Relaxed point defects in La3ScO6 (R-3)

Each is one defect in a periodic cell, named by the atoms that it adds and removes. Nearby atoms may have rearranged, and its site needn't be the most stable one. Unless it was free, the lattice is the bulk crystal's, which may come from another functional.

One O vacancy (La18O35Sc6, charge +2), loosely relaxed in r2SCAN:
59
Lattice="5.0038 -8.6668 0 -5.0038 -8.6668 0 0 0 -11.4247" pbc="T T T"
O -1.149 -13.025 -10.673
O -0.683 -9.8 -10.596
O 1.898 -11.843 -10.545
O 3.339 -8.443 -10.112
O -3.931 -7.343 -10.141
O 0.65 -1.592 -10.145
La 0.943 -8.099 -9.956
La 1.528 -3.813 -9.951
La -2.432 -5.442 -9.938
Sc 0.019 -11.514 -9.522
La -0.911 -14.938 -9.407
La 3.488 -10.627 -9.059
La -2.524 -9.018 -9.098
O -1.009 -7.126 -8.891
O 1.765 -6.026 -8.863
O -0.607 -4.213 -8.902
O -1.863 -11.288 -8.468
O 0.62 -13.411 -8.428
O 1.183 -10.077 -8.415
Sc 0.035 -5.785 -7.612
O -3.177 -8.968 -6.787
O 3.877 -10.129 -6.74
O 0.647 -7.334 -6.263
O -1.685 -5.529 -6.317
O 1.042 -4.431 -6.278
La -2.415 -11.239 -6.193
La 0.991 -13.761 -6.142
La 1.556 -9.57 -6.129
Sc 0.097 -0.212 -5.553
La -1.552 -7.738 -5.3
O -1.031 -12.95 -5.16
O -0.63 -9.988 -5.155
La -0.912 -3.509 -5.237
O 1.7 -11.805 -5.143
La 2.353 -6.052 -5.137
O -3.932 -7.124 -4.77
O 3.198 -8.264 -4.726
O 0.743 -1.799 -4.572
Sc 0.002 -11.529 -3.81
O -1.219 -7.267 -3.003
O 1.815 -6.035 -2.96
O -0.729 -4.026 -2.948
O 1.055 -10.198 -2.554
O 0.639 -13.121 -2.539
O -1.678 -11.312 -2.549
La -3.499 -6.709 -2.377
La 2.539 -8.321 -2.319
La 0.925 -2.353 -2.269
Sc -0.056 -5.787 -1.867
La -1.549 -13.486 -1.526
La -0.941 -9.237 -1.475
La 2.439 -11.905 -1.445
O 3.941 -9.996 -1.316
O -3.337 -8.897 -1.33
O -0.666 -15.722 -1.224
O 0.709 -7.558 -0.839
O -1.922 -5.53 -0.824
O 1.155 -4.306 -0.802
Sc 0.017 -0.035 -0.014

One O vacancy (La18O35Sc6, charge +1, atomic moments summing to 0.3 μB), loosely relaxed in r2SCAN:
59
Lattice="5.0038 -8.6668 0 -5.0038 -8.6668 0 0 0 -11.4247" pbc="T T T"
O -1.158 -13.046 -10.62
O 1.893 -11.821 -10.576
O -0.694 -9.798 -10.599
O 3.329 -8.422 -10.125
O -3.956 -7.322 -10.128
O 0.642 -1.573 -10.135
La 0.936 -8.09 -9.958
La 1.532 -3.807 -9.957
La -2.452 -5.423 -9.946
Sc 0.015 -11.528 -9.518
La -0.931 -14.971 -9.239
La 3.479 -10.619 -9.074
La -2.534 -9.017 -9.091
O -1.033 -7.122 -8.904
O 1.71 -6.01 -8.916
O -0.621 -4.2 -8.91
O -1.868 -11.286 -8.454
O 0.681 -13.346 -8.437
O 1.182 -10.065 -8.428
Sc 0.021 -5.782 -7.623
O 3.858 -10.178 -6.751
O -3.147 -8.969 -6.786
O 0.645 -7.34 -6.286
O -1.685 -5.544 -6.326
O 1.049 -4.443 -6.296
La -2.432 -11.229 -6.175
La 0.972 -13.803 -6.145
La 1.553 -9.581 -6.135
Sc 0.061 -0.158 -5.613
La -1.543 -7.744 -5.301
La -0.924 -3.507 -5.26
La 2.403 -6.089 -5.195
O -1.036 -12.923 -5.127
O 1.691 -11.803 -5.126
O -0.63 -9.988 -5.133
O 3.168 -8.336 -4.679
O -3.899 -7.149 -4.718
O 0.727 -1.781 -4.599
Sc 0.002 -11.546 -3.806
O -1.196 -7.267 -3.005
O 1.854 -6.037 -2.971
O -0.713 -4.022 -2.964
O 0.64 -13.126 -2.517
O -1.68 -11.322 -2.522
O 1.053 -10.211 -2.531
La -3.481 -6.703 -2.366
La 2.536 -8.318 -2.332
La 0.929 -2.332 -2.294
Sc -0.029 -5.783 -1.888
La -1.536 -13.509 -1.485
La 2.458 -11.91 -1.457
La -0.936 -9.24 -1.478
O -0.645 -15.748 -1.294
O 3.951 -9.999 -1.31
O -3.325 -8.894 -1.315
O 0.704 -7.55 -0.836
O -1.895 -5.522 -0.825
O 1.165 -4.295 -0.815
Sc -4.995 -8.673 -0.012

One La vacancy (La17O36Sc6, charge -3), loosely relaxed in r2SCAN:
59
Lattice="5.0038 -8.6668 0 -5.0038 -8.6668 0 0 0 -11.4247" pbc="T T T"
Sc -0.005 -17.317 -11.39
O -1.14 -12.627 -10.815
O 1.882 -11.777 -10.665
O -0.671 -9.625 -10.534
O 3.212 -8.698 -10.441
O -3.748 -7.419 -10.37
O 0.653 -1.603 -10.128
La 1.068 -7.97 -9.921
La -2.62 -5.428 -9.928
La 1.651 -3.879 -9.893
Sc 0.017 -11.493 -9.537
La 3.466 -10.631 -9.107
La -2.532 -8.973 -9.097
O 1.521 -5.945 -8.899
O -0.706 -4.189 -8.913
O -1.149 -7.067 -8.843
O 0.879 -13.013 -8.401
O -1.852 -11.249 -8.406
O 1.22 -9.931 -8.441
Sc -0.07 -5.75 -7.65
O 3.819 -10.177 -6.759
O -3.142 -8.928 -6.753
O -0.719 -15.62 -6.555
La 0.824 -13.902 -6.307
O 0.605 -7.365 -6.301
O -1.752 -5.549 -6.268
O 1.01 -4.413 -6.306
La 1.53 -9.606 -6.151
La -2.496 -11.203 -6.133
Sc 4.974 -8.645 -5.668
La -1.564 -7.734 -5.26
La 2.451 -6.163 -5.327
La -0.967 -3.487 -5.276
O -1.064 -12.9 -5.13
O 1.654 -11.815 -5.122
O -0.649 -9.994 -5.113
O 3.063 -8.463 -4.575
O 0.706 -1.818 -4.622
O -3.801 -7.251 -4.539
Sc 0.004 -11.588 -3.826
O -1.143 -7.314 -2.954
O 1.877 -6.056 -2.996
O -0.701 -4.074 -3.001
O 0.656 -13.148 -2.516
O -1.664 -11.355 -2.538
O 1.033 -10.235 -2.503
La 2.542 -8.329 -2.282
La -3.43 -6.747 -2.285
La 0.947 -2.352 -2.344
Sc 0.022 -5.798 -1.886
La 2.489 -11.911 -1.482
O -0.614 -15.773 -1.364
La -1.504 -13.524 -1.445
O 4.004 -10.056 -1.446
La -0.911 -9.289 -1.402
O -3.286 -8.981 -1.383
O 0.713 -7.526 -0.826
O -1.861 -5.489 -0.816
O 1.18 -4.338 -0.799

One La vacancy (La17O36Sc6, charge -2, atomic moments summing to 0.9 μB), loosely relaxed in r2SCAN:
59
Lattice="5.0038 -8.6668 0 -5.0038 -8.6668 0 0 0 -11.4247" pbc="T T T"
Sc -4.991 -8.653 -11.41
O -1.129 -12.652 -10.792
O 1.886 -11.768 -10.663
O -0.669 -9.628 -10.539
O 3.229 -8.683 -10.412
O -3.756 -7.419 -10.36
O 0.658 -1.604 -10.131
La -2.643 -5.43 -9.957
La 1.043 -7.979 -9.926
La 1.672 -3.824 -9.91
Sc 0.022 -11.472 -9.535
La 3.459 -10.632 -9.125
La -2.524 -8.966 -9.085
O -1.132 -7.047 -8.861
O 1.532 -5.915 -8.863
O -0.669 -4.196 -8.927
O 0.887 -12.997 -8.394
O -1.839 -11.241 -8.412
O 1.227 -9.929 -8.446
Sc -0.096 -5.754 -7.6
O 3.817 -10.184 -6.778
O -3.144 -8.931 -6.752
O -0.699 -15.627 -6.587
La 0.837 -13.868 -6.298
O 0.598 -7.356 -6.311
O -1.755 -5.553 -6.257
O 1.001 -4.423 -6.292
La -2.493 -11.204 -6.14
La 1.521 -9.609 -6.148
Sc 4.979 -8.696 -5.671
La -1.572 -7.751 -5.259
La 2.443 -6.155 -5.301
La -0.979 -3.489 -5.259
O -1.071 -12.908 -5.129
O 1.651 -11.811 -5.122
O -0.653 -9.998 -5.112
O 3.07 -8.459 -4.602
O -3.843 -7.234 -4.577
O 0.701 -1.819 -4.622
Sc -0.002 -11.593 -3.82
O -1.154 -7.311 -2.96
O 1.873 -6.057 -2.992
O -0.693 -4.078 -2.993
O 0.654 -13.156 -2.519
O -1.664 -11.364 -2.526
O 1.036 -10.239 -2.508
La 2.54 -8.338 -2.302
La -3.435 -6.737 -2.285
La 0.954 -2.354 -2.33
Sc 0.018 -5.8 -1.88
La -1.501 -13.539 -1.456
La 2.488 -11.92 -1.482
O -0.617 -15.785 -1.366
O 4.002 -10.052 -1.436
La -0.917 -9.292 -1.413
O -3.292 -8.971 -1.385
O 0.716 -7.535 -0.82
O -1.867 -5.501 -0.818
O 1.189 -4.347 -0.787

One Sc vacancy (La18O36Sc5, charge -3), loosely relaxed in r2SCAN:
59
Lattice="5.0038 -8.6668 0 -5.0038 -8.6668 0 0 0 -11.4247" pbc="T T T"
O -1.157 -13.045 -10.631
O 1.873 -11.812 -10.629
O -0.711 -9.806 -10.629
O 3.322 -8.427 -10.131
O -3.96 -7.328 -10.125
O 0.638 -1.571 -10.126
La 0.939 -8.095 -9.956
La 1.544 -3.803 -9.95
La -2.485 -5.431 -9.948
Sc 0.001 -11.553 -9.537
La -0.936 -14.973 -9.105
La 3.432 -10.655 -9.111
La -2.486 -9.025 -9.113
O -1.036 -7.103 -9.048
O 1.674 -6.012 -9.042
O -0.632 -4.212 -9.048
O 0.743 -13.265 -8.487
O -1.855 -11.337 -8.486
O 1.113 -10.051 -8.487
Sc 0.002 -5.774 -7.686
O -0.904 -15.146 -6.878
O 3.557 -10.55 -6.88
O -2.647 -8.976 -6.881
O 0.614 -7.349 -6.461
O -1.672 -5.517 -6.466
O 1.059 -4.456 -6.465
La 0.894 -13.844 -6.118
La -2.436 -11.188 -6.111
La 1.534 -9.634 -6.112
La -1.536 -7.692 -5.309
La 2.435 -6.14 -5.31
La -0.886 -3.486 -5.303
O -1.054 -12.873 -4.963
O 1.677 -11.811 -4.961
O -0.614 -9.979 -4.966
O 0.905 -2.176 -4.551
O 2.65 -8.352 -4.546
O -3.559 -6.781 -4.548
Sc 0.002 -11.554 -3.742
O -1.111 -7.278 -2.937
O 1.856 -5.99 -2.937
O -0.744 -4.063 -2.935
O 0.636 -13.117 -2.38
O -1.67 -11.317 -2.384
O 1.04 -10.225 -2.379
La 2.49 -8.301 -2.315
La -3.429 -6.676 -2.321
La 0.938 -2.355 -2.331
Sc -0.001 -5.775 -1.888
La -1.539 -13.527 -1.477
La 2.485 -11.897 -1.475
La -0.934 -9.231 -1.472
O -0.633 -15.758 -1.303
O 3.963 -10.001 -1.302
O -3.32 -8.904 -1.295
O 0.715 -7.521 -0.797
O -1.874 -5.518 -0.797
O 1.159 -4.281 -0.798
Sc -5.003 -8.664 -0.001

One Sc vacancy (La18O36Sc5, charge -2, atomic moments summing to 0.9 μB), loosely relaxed in r2SCAN:
59
Lattice="5.0038 -8.6668 0 -5.0038 -8.6668 0 0 0 -11.4247" pbc="T T T"
O -1.155 -13.047 -10.625
O 1.862 -11.814 -10.626
O -0.714 -9.807 -10.623
O 3.317 -8.432 -10.135
O -3.958 -7.33 -10.123
O 0.633 -1.573 -10.125
La 0.935 -8.093 -9.958
La -2.487 -5.434 -9.963
La 1.54 -3.804 -9.957
Sc -0.008 -11.55 -9.538
La -0.942 -14.982 -9.114
La 3.434 -10.659 -9.112
La -2.491 -9.034 -9.116
O -1.048 -7.103 -9.042
O 1.669 -6.012 -9.039
O -0.634 -4.217 -9.043
O 0.75 -13.269 -8.482
O -1.857 -11.345 -8.48
O 1.12 -10.058 -8.491
Sc -0.003 -5.782 -7.693
O -0.902 -15.131 -6.875
O 3.571 -10.547 -6.878
O -2.64 -8.987 -6.87
O 0.613 -7.353 -6.463
O -1.669 -5.521 -6.455
O 1.048 -4.462 -6.456
La 0.899 -13.838 -6.116
La -2.426 -11.188 -6.114
La 1.526 -9.634 -6.124
La -1.526 -7.695 -5.3
La 2.428 -6.139 -5.311
La -0.896 -3.49 -5.31
O -1.046 -12.865 -4.971
O 1.672 -11.807 -4.971
O -0.611 -9.975 -4.963
O 2.642 -8.341 -4.559
O -3.57 -6.782 -4.549
O 0.906 -2.199 -4.55
Sc 0.006 -11.545 -3.734
O -1.117 -7.27 -2.936
O 1.859 -5.982 -2.946
O -0.747 -4.059 -2.943
O 0.637 -13.112 -2.384
O -1.666 -11.316 -2.386
O 1.05 -10.224 -2.383
La 2.496 -8.293 -2.314
La -3.432 -6.671 -2.317
La 0.947 -2.347 -2.311
Sc 0.01 -5.778 -1.888
La -1.536 -13.525 -1.47
La 2.489 -11.894 -1.464
La -0.936 -9.233 -1.469
O -0.63 -15.756 -1.302
O 3.96 -9.998 -1.304
O -3.316 -8.896 -1.291
O 0.718 -7.522 -0.805
O -1.861 -5.515 -0.801
O 1.158 -4.282 -0.802
Sc -5.003 -8.664 -0.001

One interstitial O atom (La18O37Sc6, charge -2), loosely relaxed in r2SCAN:
61
Lattice="5.0038 -8.6668 0 -5.0038 -8.6668 0 0 0 -11.4247" pbc="T T T"
O -1.138 -13.042 -10.599
O 1.861 -11.799 -10.593
O -0.72 -9.823 -10.591
O 3.244 -8.447 -10.385
O -3.931 -7.259 -10.383
O 0.685 -1.638 -10.382
La 0.883 -8.117 -9.935
La -2.475 -5.372 -9.931
La 1.59 -3.847 -9.936
Sc -0.003 -11.557 -9.533
La -0.868 -15.228 -9.03
La 3.611 -10.476 -9.03
La -2.741 -8.968 -9.029
O -1.104 -7.106 -8.919
O 1.705 -6.073 -8.914
O -0.597 -4.161 -8.92
O 0.692 -13.367 -8.436
O -1.915 -11.253 -8.435
O 1.221 -10.048 -8.438
O 0 -0.001 -8.183
Sc 0.001 -5.78 -7.632
O -0.785 -15.389 -6.643
O 3.714 -10.326 -6.645
O -2.926 -8.957 -6.643
O 0.628 -7.357 -6.346
O -1.678 -5.531 -6.349
O 1.052 -4.45 -6.345
Sc -0.001 -0.001 -6.156
La 0.93 -13.813 -6.108
La -2.427 -11.228 -6.105
La 1.497 -9.625 -6.106
La -1.507 -7.705 -5.242
La 2.426 -6.124 -5.24
La -0.912 -3.508 -5.233
O -1.05 -12.881 -5.006
O 1.677 -11.803 -5
O -0.623 -9.985 -5.008
O 2.975 -8.392 -4.664
O -3.747 -7.047 -4.663
O 0.773 -1.892 -4.666
Sc 0.001 -11.557 -3.737
O -1.144 -7.261 -2.943
O 1.854 -6.028 -2.943
O -0.714 -4.051 -2.94
O 0.655 -13.115 -2.431
O -1.68 -11.343 -2.438
O 1.022 -10.212 -2.431
La 2.491 -8.313 -2.363
La -3.442 -6.678 -2.361
La 0.937 -2.349 -2.372
Sc 0 -5.779 -1.851
O -0.637 -15.772 -1.459
O 3.965 -10 -1.458
O -3.327 -8.904 -1.452
La -1.517 -13.541 -1.432
La 2.48 -11.876 -1.433
La -0.953 -9.25 -1.428
O 0.668 -7.538 -0.798
O -1.861 -5.475 -0.796
O 1.193 -4.318 -0.8
Sc -0.002 -0.002 -0.147

One interstitial O atom (La18O37Sc6, charge -1, atomic moments summing to 0.9 μB), loosely relaxed in r2SCAN:
61
Lattice="5.0038 -8.6668 0 -5.0038 -8.6668 0 0 0 -11.4247" pbc="T T T"
O -1.158 -13.059 -10.59
O 1.854 -11.819 -10.6
O -0.723 -9.817 -10.588
O 3.232 -8.439 -10.38
O 0.674 -1.651 -10.378
O -3.944 -7.288 -10.318
La 0.89 -8.112 -9.942
La -2.48 -5.398 -9.944
La 1.568 -3.841 -9.944
Sc -0.004 -11.562 -9.528
La 3.552 -10.541 -9.077
La -0.902 -15.165 -9.035
La -2.674 -9.005 -9.041
O -1.096 -7.117 -8.893
O 1.694 -6.058 -8.895
O -0.621 -4.184 -8.911
O 0.688 -13.36 -8.432
O -1.909 -11.265 -8.428
O 1.209 -10.066 -8.434
O 4.971 -8.709 -8.36
Sc -0.002 -5.775 -7.618
O -0.743 -15.477 -6.667
O 3.809 -10.213 -6.701
O -3.018 -8.936 -6.671
O 0.646 -7.35 -6.313
O -1.68 -5.532 -6.311
O 1.05 -4.434 -6.313
La 0.929 -13.838 -6.122
La -2.451 -11.196 -6.114
La 1.542 -9.596 -6.127
Sc 0.014 -17.307 -5.761
La -1.512 -7.724 -5.258
La -0.917 -3.471 -5.256
La 2.457 -6.118 -5.248
O -1.043 -12.874 -5.065
O 1.689 -11.785 -5.066
O -0.61 -9.976 -5.068
O 3.107 -8.396 -4.631
O -3.817 -7.15 -4.642
O 0.727 -1.781 -4.626
Sc 0.007 -11.545 -3.771
O -1.156 -7.264 -2.965
O 1.864 -6.037 -2.961
O -0.702 -4.038 -2.967
O 0.656 -13.114 -2.481
O -1.675 -11.34 -2.48
O 1.027 -10.212 -2.463
La 2.501 -8.306 -2.332
La -3.445 -6.684 -2.345
La 0.942 -2.341 -2.33
Sc 0.001 -5.781 -1.872
La 2.476 -11.893 -1.452
O -0.629 -15.762 -1.427
La -1.517 -13.533 -1.449
O 3.96 -10.004 -1.433
La -0.954 -9.253 -1.446
O -3.325 -8.895 -1.42
O 0.657 -7.537 -0.802
O -1.862 -5.485 -0.803
O 1.192 -4.326 -0.807
Sc 4.998 -8.671 -0.116

One interstitial O atom (La18O37Sc6, charge -3, atomic moments summing to 0.5 μB), loosely relaxed in r2SCAN:
61
Lattice="5.0038 -8.6668 0 -5.0038 -8.6668 0 0 0 -11.4247" pbc="T T T"
O -1.187 -13.078 -10.612
O 1.827 -11.813 -10.614
O -0.739 -9.824 -10.573
O 3.24 -8.467 -10.508
O -3.931 -7.269 -10.402
O 0.672 -1.637 -10.413
La -2.508 -5.372 -9.928
La 1.546 -3.845 -9.947
La 0.901 -8.149 -9.841
Sc -0.038 -11.596 -9.523
La -0.926 -15.298 -9.004
La 3.571 -10.427 -9.025
La -2.734 -8.98 -9.038
O -1.125 -7.102 -8.895
O 1.64 -6.024 -8.936
O -0.642 -4.144 -8.915
O 0.66 -13.399 -8.449
O -1.961 -11.274 -8.444
O 1.103 -10.223 -8.394
O -4.955 -8.681 -8.211
Sc -0.025 -5.752 -7.632
O -0.715 -15.369 -6.621
O 3.755 -10.362 -6.643
O -2.919 -8.956 -6.639
O 0.594 -7.319 -6.324
O -1.69 -5.512 -6.34
O 1.058 -4.448 -6.336
La 1.518 -9.601 -6.16
Sc 4.98 -8.67 -6.183
La 0.936 -13.789 -6.117
La -2.422 -11.218 -6.107
La 2.449 -6.139 -5.267
La -1.512 -7.709 -5.237
La -0.907 -3.503 -5.225
O -1.047 -12.866 -4.996
O 1.695 -11.785 -4.984
O -0.615 -9.972 -5.008
O 3.008 -8.386 -4.669
O -3.712 -7.002 -4.636
O 0.795 -1.905 -4.649
Sc 0.018 -11.528 -3.737
O 1.858 -6.031 -2.962
O -1.116 -7.259 -2.932
O -0.7 -4.056 -2.932
O 0.671 -13.093 -2.423
O -1.649 -11.33 -2.418
O 1.032 -10.2 -2.408
La 2.504 -8.303 -2.352
La -3.423 -6.659 -2.355
La 0.971 -2.344 -2.364
Sc 0.015 -5.784 -1.836
O -0.615 -15.763 -1.496
O 3.987 -10.004 -1.511
O -3.301 -8.894 -1.472
La -1.507 -13.54 -1.437
La 2.5 -11.875 -1.424
La -0.935 -9.232 -1.391
O 0.688 -7.524 -0.761
O -1.847 -5.473 -0.785
O 1.203 -4.314 -0.818
Sc -4.99 -8.667 -0.157

One interstitial La atom (La19O36Sc6, charge +3), loosely relaxed in r2SCAN:
61
Lattice="5.0038 -8.6668 0 -5.0038 -8.6668 0 0 0 -11.4247" pbc="T T T"
Sc -0.001 -0.001 -11.393
O -1.231 -12.922 -10.716
O 1.801 -11.939 -10.716
O -0.564 -9.81 -10.717
La 1.028 -8.02 -10.003
La -2.46 -5.554 -10.001
La 1.422 -3.767 -10
O 3.377 -8.407 -9.921
O -3.966 -7.392 -9.913
O 0.585 -1.539 -9.919
Sc 0.002 -11.557 -9.598
La -1.02 -14.671 -9.308
La 3.205 -10.879 -9.304
La -2.184 -9.116 -9.316
O -0.965 -7.162 -8.974
O 1.68 -5.921 -8.969
O -0.72 -4.254 -8.97
O 0.692 -13.278 -8.51
O -1.841 -11.293 -8.508
O 1.144 -10.096 -8.504
La -5.001 -8.662 -8.07
Sc -0.001 -5.78 -7.621
O -0.72 -15.572 -6.79
O 3.843 -10.165 -6.785
O -3.123 -8.928 -6.786
O 0.657 -7.352 -6.345
O -1.692 -5.562 -6.35
O 1.033 -4.426 -6.345
La 0.929 -13.839 -6.187
La -2.446 -11.223 -6.18
La 1.513 -9.611 -6.176
La -1.501 -7.723 -5.273
La 2.437 -6.104 -5.272
La -0.932 -3.511 -5.268
O -1.05 -12.897 -5.167
O 1.689 -11.801 -5.162
O -0.634 -9.98 -5.169
Sc 0 -0.005 -5.189
O 3.131 -8.403 -4.532
O -3.838 -7.179 -4.533
O 0.708 -1.756 -4.533
Sc 0.001 -11.558 -3.861
O -1.174 -7.266 -2.99
O 1.876 -6.055 -2.989
O -0.698 -4.019 -2.988
O 0.635 -13.152 -2.575
O -1.7 -11.305 -2.582
O 1.066 -10.212 -2.579
La 2.521 -8.306 -2.262
La -3.45 -6.706 -2.262
La 0.924 -2.327 -2.267
Sc 0 -5.778 -1.921
La -1.547 -13.487 -1.584
La 2.451 -11.927 -1.584
La -0.895 -9.251 -1.58
O -0.635 -15.733 -1.132
O 3.938 -10.016 -1.134
O -3.294 -8.92 -1.121
O 0.724 -7.527 -0.838
O -1.879 -5.528 -0.84
O 1.155 -4.275 -0.839

One interstitial La atom (La19O36Sc6, charge +2, atomic moments summing to 0.6 μB), relaxed in r2SCAN:
61
Lattice="5.0038 -8.6668 0 -5.0038 -8.6668 0 0 0 -11.4247" pbc="T T T"
Sc 0 -0.001 -11.283
O -1.246 -12.902 -10.746
O 1.791 -11.961 -10.744
O -0.54 -9.806 -10.745
La 1.046 -8.03 -10.013
La -2.477 -5.557 -10.013
La 1.426 -3.745 -10.014
O 3.399 -8.41 -9.795
O -3.98 -7.407 -9.784
O 0.578 -1.518 -9.792
Sc 0.001 -11.558 -9.636
La -1.02 -14.685 -9.32
La 3.216 -10.869 -9.315
La -2.199 -9.118 -9.32
O -0.947 -7.155 -9.03
O 1.662 -5.906 -9.026
O -0.721 -4.274 -9.027
O 0.715 -13.252 -8.535
O -1.828 -11.331 -8.532
O 1.109 -10.089 -8.531
La -5.002 -8.663 -7.834
Sc -0.001 -5.78 -7.681
O -0.804 -15.383 -6.915
O 3.723 -10.334 -6.909
O -2.92 -8.946 -6.909
O 0.649 -7.352 -6.398
O -1.69 -5.558 -6.402
O 1.038 -4.432 -6.398
La 0.921 -13.811 -6.213
La -2.418 -11.223 -6.21
La 1.497 -9.63 -6.209
La -1.489 -7.712 -5.315
La 2.42 -6.103 -5.314
La -0.93 -3.53 -5.314
O -1.052 -12.888 -5.14
O 1.682 -11.803 -5.137
O -0.624 -9.982 -5.142
Sc 0.001 -0.006 -4.841
O 3.027 -8.405 -4.608
O -3.79 -7.087 -4.609
O 0.763 -1.85 -4.608
Sc 0.001 -11.557 -3.854
O -1.193 -7.265 -3.003
O 1.882 -6.07 -3.003
O -0.686 -4.005 -3.002
O 0.616 -13.169 -2.556
O -1.706 -11.284 -2.563
O 1.091 -10.217 -2.559
La 2.56 -8.311 -2.265
La -3.475 -6.728 -2.266
La 0.916 -2.29 -2.265
Sc 0 -5.779 -1.939
La -1.571 -13.477 -1.577
La 2.453 -11.959 -1.576
La -0.878 -9.24 -1.576
O -0.645 -15.713 -1.012
O 3.926 -10.036 -1.012
O -3.271 -8.914 -1.001
O 0.751 -7.523 -0.859
O -1.886 -5.559 -0.859
O 1.133 -4.257 -0.859

One interstitial Sc atom (La18O36Sc7, charge +3), loosely relaxed in r2SCAN:
61
Lattice="5.0038 -8.6668 0 -5.0038 -8.6668 0 0 0 -11.4247" pbc="T T T"
Sc 0.001 -0.001 -11.296
O -1.248 -12.918 -10.711
O 1.804 -11.956 -10.713
O -0.552 -9.797 -10.714
La 1.052 -8.033 -9.998
La -2.483 -5.567 -9.996
La 1.421 -3.745 -9.993
O 3.443 -8.41 -9.705
O -4.001 -7.445 -9.693
O 0.561 -1.479 -9.704
Sc 0.002 -11.557 -9.622
La -1.017 -14.697 -9.229
La 3.228 -10.863 -9.232
La -2.204 -9.106 -9.235
O -0.934 -7.159 -8.975
O 1.664 -5.897 -8.966
O -0.734 -4.28 -8.969
O 0.722 -13.261 -8.504
O -1.841 -11.329 -8.503
O 1.116 -10.08 -8.5
Sc -5.002 -8.663 -8.136
Sc -0.001 -5.78 -7.632
O -0.617 -15.742 -6.958
O 3.931 -9.992 -6.961
O -3.318 -8.93 -6.961
O 0.65 -7.347 -6.329
O -1.686 -5.558 -6.333
O 1.031 -4.433 -6.329
La 0.941 -13.871 -6.219
La -2.481 -11.22 -6.213
La 1.528 -9.581 -6.208
Sc 0 -0.001 -5.37
La -1.513 -7.73 -5.276
La 2.447 -6.114 -5.275
La -0.927 -3.495 -5.267
O -1.046 -12.913 -5.219
O 1.7 -11.787 -5.215
O -0.653 -9.977 -5.219
O 3.141 -8.394 -4.587
O -3.834 -7.192 -4.586
O 0.695 -1.749 -4.589
Sc 0.001 -11.557 -3.898
O -1.189 -7.271 -3.004
O 1.889 -6.063 -3.004
O -0.699 -4.006 -3.002
O 0.628 -13.159 -2.598
O -1.704 -11.296 -2.604
O 1.076 -10.214 -2.601
La 2.551 -8.32 -2.288
La -3.478 -6.724 -2.286
La 0.918 -2.295 -2.296
Sc 0 -5.779 -1.931
La -1.546 -13.472 -1.549
La 2.437 -11.936 -1.549
La -0.88 -9.259 -1.548
O -0.634 -15.741 -1.048
O 3.944 -10.011 -1.05
O -3.302 -8.919 -1.043
O 0.76 -7.532 -0.857
O -1.899 -5.556 -0.858
O 1.143 -4.243 -0.858

One interstitial Sc atom (La18O36Sc7, charge +2, atomic moments summing to 0.5 μB), loosely relaxed in r2SCAN:
61
Lattice="5.0038 -8.6668 0 -5.0038 -8.6668 0 0 0 -11.4247" pbc="T T T"
Sc 0 0 -11.23
O -1.262 -12.902 -10.725
O 1.795 -11.976 -10.725
O -0.53 -9.794 -10.726
La 1.063 -8.035 -10.015
La -2.49 -5.571 -10.016
La 1.42 -3.728 -10.015
Sc 0.001 -11.559 -9.634
O 3.445 -8.415 -9.642
O -4.008 -7.443 -9.631
O 0.562 -1.475 -9.639
La -1.021 -14.706 -9.251
La 3.236 -10.86 -9.255
La -2.215 -9.104 -9.258
O -0.93 -7.16 -9.016
O 1.66 -5.889 -9.01
O -0.736 -4.285 -9.013
O 0.711 -13.262 -8.522
O -1.834 -11.321 -8.521
O 1.12 -10.089 -8.52
Sc -5.001 -8.665 -8.022
Sc -0.002 -5.78 -7.671
O -0.649 -15.703 -6.933
O 3.917 -10.045 -6.936
O -3.268 -8.919 -6.933
O 0.638 -7.345 -6.377
O -1.679 -5.552 -6.383
O 1.037 -4.443 -6.378
La 0.944 -13.869 -6.225
La -2.479 -11.216 -6.224
La 1.533 -9.583 -6.222
La -1.515 -7.72 -5.308
La 2.441 -6.124 -5.308
La -0.922 -3.502 -5.305
O -1.047 -12.909 -5.215
O 1.697 -11.787 -5.209
O -0.646 -9.977 -5.216
Sc 0.001 -0.003 -5.195
O 3.033 -8.392 -4.643
O -3.779 -7.097 -4.642
O 0.747 -1.85 -4.644
Sc 0 -11.557 -3.899
O -1.203 -7.279 -3.02
O 1.9 -6.071 -3.021
O -0.695 -3.988 -3.019
O 0.599 -13.174 -2.592
O -1.703 -11.265 -2.599
O 1.104 -10.229 -2.595
La 2.62 -8.331 -2.31
La -3.522 -6.77 -2.309
La 0.902 -2.228 -2.311
Sc 0.001 -5.779 -1.949
La -1.585 -13.456 -1.557
La 2.441 -11.98 -1.555
La -0.852 -9.238 -1.555
O -0.649 -15.705 -0.929
O 3.919 -10.043 -0.925
O -3.262 -8.916 -0.916
O 0.776 -7.521 -0.865
O -1.896 -5.579 -0.866
O 1.12 -4.238 -0.864
